Relaxed crystal structures

Al4SnC4 (P63mc), relaxed in r2SCAN+rVV10:
{"group": "P6_3mc", "cell": {"a": 3.383, "c": 22.551}, "sites": [["Al", "2a", 0, 0, 0], ["Al", "2b", "1/3", "2/3", 0.0801], ["Al", "2b", "1/3", "2/3", 0.3135], ["Al", "2b", "1/3", "2/3", 0.9007], ["Sn", "2a", 0, 0, 0.1922], ["C", "2a", 0, 0, 0.0954], ["C", "2a", 0, 0, 0.3569], ["C", "2b", "1/3", "2/3", 0.2284], ["C", "2b", "1/3", "2/3", 0.9855]]}

Ga4SiC4 (P63mc), relaxed in r2SCAN+rVV10:
{"group": "P6_3mc", "cell": {"a": 3.297, "c": 22.642}, "sites": [["Ga", "2a", 0, 0, 0], ["Ga", "2b", "1/3", "2/3", 0.0931], ["Ga", "2b", "1/3", "2/3", 0.3067], ["Ga", "2b", "1/3", "2/3", 0.8975], ["Si", "2a", 0, 0, 0.1933], ["C", "2a", 0, 0, 0.1101], ["C", "2a", 0, 0, 0.3521], ["C", "2b", "1/3", "2/3", 0.2191], ["C", "2b", "1/3", "2/3", 0.9849]]}

Ga4GeC4 (P63mc), relaxed in r2SCAN+rVV10:
{"group": "P6_3mc", "cell": {"a": 3.331, "c": 22.867}, "sites": [["Ga", "2a", 0, 0, 0], ["Ga", "2b", "1/3", "2/3", 0.0919], ["Ga", "2b", "1/3", "2/3", 0.3094], ["Ga", "2b", "1/3", "2/3", 0.8988], ["Ge", "2a", 0, 0, 0.1949], ["C", "2a", 0, 0, 0.1076], ["C", "2a", 0, 0, 0.3539], ["C", "2b", "1/3", "2/3", 0.2231], ["C", "2b", "1/3", "2/3", 0.9852]]}
